Relaxed structures: In0.375Ga0.625N/In0.1875Ga0.8125N on In0.375Ga0.625N(10−10)

Each layer is strained to the substrate's lattice, and an alloy is one quasirandom cell.

Bulk In0.375Ga0.625N, strained in its (10-10) plane (10 Ga, 6 In and 16 N atoms), relaxed in r2SCAN+rVV10:
32
Lattice="10.762 0 0 0 6.634 0 0 -3.317 5.747" pbc="T T T"
Ga 4.076 1.651 0.936
N 6.06 1.653 0.941
N 0.744 1.773 0.909
N 0.798 4.857 0.916
In 9.355 1.681 0.957
In 9.42 4.943 0.98
Ga 4.036 4.986 0.958
N 5.994 4.986 1.053
N 3.485 0.014 1.797
In 1.368 0.009 1.917
Ga 6.688 -0.015 1.927
Ga 1.463 3.305 1.895
N 3.432 3.308 1.904
Ga 6.59 3.333 1.928
N 8.511 3.319 1.939
N 8.665 -0.01 2.031
N 6.129 -0.09 3.778
In 4.026 -0.013 3.842
Ga 9.394 -0.021 3.844
N 0.867 3.316 3.814
Ga 3.981 3.337 3.843
In 9.474 3.337 3.804
N 5.946 3.425 3.789
N 0.65 -0.017 3.946
N 8.64 -1.58 4.721
N 8.815 1.572 4.724
Ga 1.378 -1.655 4.811
Ga 6.687 -1.657 4.761
Ga 1.381 1.643 4.801
In 6.698 1.682 4.78
N 3.352 1.75 4.846
N 3.327 -1.747 4.86

Bulk In0.1875Ga0.8125N, strained in its (10-10) plane (13 Ga, 3 In and 16 N atoms), relaxed in r2SCAN+rVV10:
32
Lattice="10.762 0 0 0 6.634 0 0 -3.317 5.5539" pbc="T T T"
N 0.527 1.647 0.843
N 0.527 4.987 0.844
Ga 4.115 1.677 0.908
N 6.102 1.664 0.927
Ga 9.351 1.651 0.917
Ga 4.115 4.958 0.908
N 6.102 4.972 0.927
Ga 9.351 4.981 0.917
N 3.483 3.318 1.733
In 1.377 0 1.833
N 3.547 0.001 1.825
N 8.712 -0.001 1.843
In 1.334 3.317 1.822
Ga 6.77 3.318 1.838
N 8.751 3.317 1.836
Ga 6.718 0.001 1.851
Ga 4.055 0.001 3.736
N 6.062 0 3.729
Ga 9.385 -0.001 3.713
N 6.223 3.317 3.725
Ga 9.386 3.316 3.722
N 0.595 -0.001 3.811
N 0.62 3.316 3.828
In 4.074 3.317 3.756
N 8.735 -1.651 4.602
Ga 1.279 -1.641 4.639
Ga 6.773 -1.645 4.62
Ga 1.279 1.64 4.64
Ga 6.773 1.646 4.62
N 8.735 1.65 4.602
N 3.288 -1.555 4.674
N 3.288 1.556 4.674

A superlattice of the two layers (46 Ga, 18 In and 64 N atoms), relaxed in r2SCAN:
128
Lattice="10.762 0 0 0 6.634 0 0 0 22.6018" pbc="T T T"
In 9.381 1.668 0.926
N 6.064 4.979 0.912
In 9.387 4.964 0.912
Ga 4.08 1.705 0.971
N 6.07 1.659 0.958
N 0.759 1.793 1.012
N 0.762 4.841 1.007
Ga 4.077 4.934 0.958
N 3.512 0.001 1.746
Ga 6.62 3.345 1.899
N 8.538 3.321 1.901
In 1.382 6.633 1.939
Ga 6.705 6.609 1.889
Ga 1.469 3.318 1.971
N 3.447 3.322 1.968
N 8.678 6.629 2.024
N 6.138 6.529 3.744
In 9.476 3.338 3.789
N 5.974 3.436 3.767
In 4.032 6.617 3.817
Ga 9.406 6.615 3.847
N 0.866 3.319 3.859
Ga 4.008 3.341 3.869
N 0.665 6.619 3.96
N 8.823 1.575 4.739
N 8.658 5.054 4.739
Ga 1.387 1.645 4.808
N 3.37 1.743 4.841
In 6.705 1.674 4.753
Ga 1.384 4.98 4.82
Ga 6.706 4.981 4.757
N 3.341 4.895 4.862
N 0.743 5.083 6.646
N 0.795 1.547 6.652
Ga 4.052 1.666 6.698
Ga 4.088 4.969 6.682
N 6.075 4.971 6.684
In 9.356 4.994 6.738
In 9.416 1.627 6.758
N 6.014 1.668 6.787
N 3.5 3.328 7.544
In 1.377 3.326 7.645
Ga 1.459 6.622 7.601
N 3.436 6.626 7.625
Ga 6.606 0.017 7.673
N 8.528 0.001 7.75
Ga 6.693 3.3 7.681
N 8.67 3.307 7.845
Ga 3.978 0.019 9.55
N 5.953 0.107 9.533
N 6.122 3.224 9.532
N 0.839 6.63 9.468
In 9.456 0.013 9.644
In 4.007 3.302 9.603
N 0.653 3.306 9.663
Ga 9.4 3.299 9.676
Ga 1.329 1.627 10.477
Ga 6.714 1.66 10.505
Ga 1.333 4.998 10.48
In 6.712 4.998 10.527
N 3.295 1.539 10.574
N 8.666 1.743 10.611
N 8.825 4.88 10.62
N 3.328 5.096 10.568
N 0.512 1.62 12.231
N 0.563 5.007 12.254
Ga 4.107 1.623 12.367
N 6.092 1.657 12.404
Ga 9.33 1.662 12.428
Ga 4.079 5.01 12.4
Ga 9.382 4.964 12.451
N 6.04 4.974 12.566
N 3.457 3.305 13.141
In 1.308 3.301 13.249
In 1.367 0.011 13.306
N 8.713 6.63 13.341
N 3.523 0.013 13.356
Ga 6.711 0.01 13.379
Ga 6.76 3.305 13.357
N 8.755 3.315 13.364
Ga 4.049 0.005 15.245
Ga 9.379 0 15.206
In 4.05 3.315 15.194
N 6.202 3.305 15.236
Ga 9.386 3.314 15.226
N 0.59 0.001 15.292
N 6.055 0.011 15.25
N 0.629 3.315 15.29
Ga 1.283 1.638 16.135
Ga 6.761 1.647 16.133
N 8.728 1.649 16.084
Ga 1.284 4.995 16.129
Ga 6.758 4.985 16.118
N 8.726 4.983 16.081
N 3.287 1.567 16.17
N 3.29 5.07 16.164
N 0.532 1.663 17.903
Ga 9.351 1.662 17.936
N 0.532 4.971 17.899
Ga 9.349 4.971 17.935
Ga 4.099 1.642 17.964
N 6.088 1.653 17.988
Ga 4.1 4.993 17.961
N 6.09 4.981 17.98
N 3.466 0 18.806
N 8.749 0 18.833
N 8.708 3.317 18.829
Ga 6.76 0.002 18.889
In 1.37 3.318 18.902
N 3.534 3.318 18.879
Ga 6.714 3.316 18.892
In 1.316 6.633 18.933
Ga 9.378 0.002 20.702
Ga 9.376 3.315 20.678
In 4.061 0.003 20.842
N 6.201 0.004 20.772
Ga 4.068 3.318 20.778
N 6.055 3.315 20.768
N 0.588 3.316 20.896
N 0.626 0.001 20.991
N 8.694 1.664 21.504
N 8.695 4.97 21.496
Ga 6.736 1.675 21.671
N 3.317 4.845 21.747
Ga 6.737 4.961 21.652
Ga 1.333 1.716 21.773
N 3.32 1.793 21.755
Ga 1.333 4.92 21.768
